Relaxed surfaces of BaSrPbSi3O9 (P-1)

Miller indices refer to the conventional cell with roughly a = 7.2 Å, b = 10.1 Å, c = 7.1 Å, alpha = 68.6°, beta = 105.5°, gamma = 96.5°. A slab's termination, or an adsorbate's site, needn't be the most stable one. Unless it was free, the lattice is the bulk crystal's, which may come from another functional.

A (010) slab (4 Ba, 36 O, 4 Pb, 12 Si and 4 Sr atoms), relaxed in r2SCAN:
60
Lattice="7.1372 0 0 -2.0166 6.9622 0 0 0 31.9731" pbc="T T F"
O 3.044 1.773 7.994
O 4.912 3.802 8.006
O -0.358 6.331 8.01
Pb 4.436 6.108 8.209
Sr 0.181 3.946 8.296
Si 1.916 0.798 8.716
Si 3.65 3.121 8.743
O 0.507 1.576 8.833
O 2.506 4.246 8.912
O 2.523 0.533 10.25
O 4.11 2.58 10.255
O 4.665 5.975 10.512
O -0.334 4.293 10.728
Si 3.215 1.63 11.295
Ba -0.357 1.653 11.353
Ba 2.165 5.111 11.423
Si -1.441 5.175 11.472
O 2.11 2.476 12.084
O 4.276 0.821 12.217
O 4.754 4.292 12.535
O -0.733 6.269 12.513
O 6.344 2.576 13.81
O 1.297 5.221 13.944
Si 5.244 3.73 14.02
Si -0.104 6.013 14.035
Pb 4.558 0.708 14.522
Sr 1.509 2.826 14.616
O 2.175 0.461 14.767
O -1.236 5.048 14.785
O 4.01 3.12 14.871
O 1.53 3.573 17.102
O -0.361 1.645 17.188
O 3.365 6.231 17.206
Sr 4.032 3.867 17.357
Pb 0.982 5.985 17.451
Si 5.644 0.68 17.938
O 4.243 1.471 18.029
Si 0.297 2.963 17.953
O -0.804 4.117 18.163
O 0.786 2.401 19.438
O 6.273 0.424 19.46
O 1.264 5.872 19.756
O 3.43 4.217 19.889
Si -0.156 1.518 20.501
Ba 3.375 1.582 20.551
Ba -1.24 5.039 20.621
Si 2.325 5.063 20.678
O 5.874 2.4 21.245
O 0.875 0.718 21.461
O 1.43 4.113 21.718
O 3.017 6.16 21.723
O 3.034 2.447 23.061
O 5.034 5.116 23.14
Si 1.89 3.572 23.23
Si 3.624 5.895 23.257
Sr 5.359 2.747 23.677
Pb 1.104 0.584 23.764
O 5.898 0.362 23.963
O 0.628 2.89 23.967
O 2.497 4.92 23.979
